Relaxed crystal structures

Ca5P3F (P63/mcm), relaxed in r2SCAN+rVV10:
{"group": "P6_3/mcm", "cell": {"a": 8.214, "c": 6.455}, "sites": [["Ca", "4d", "1/3", "2/3", 0], ["Ca", "6g", 0.2465, 0, 0.25], ["P", "6g", 0.6087, 0, 0.25], ["F", "2b", 0, 0, 0]]}
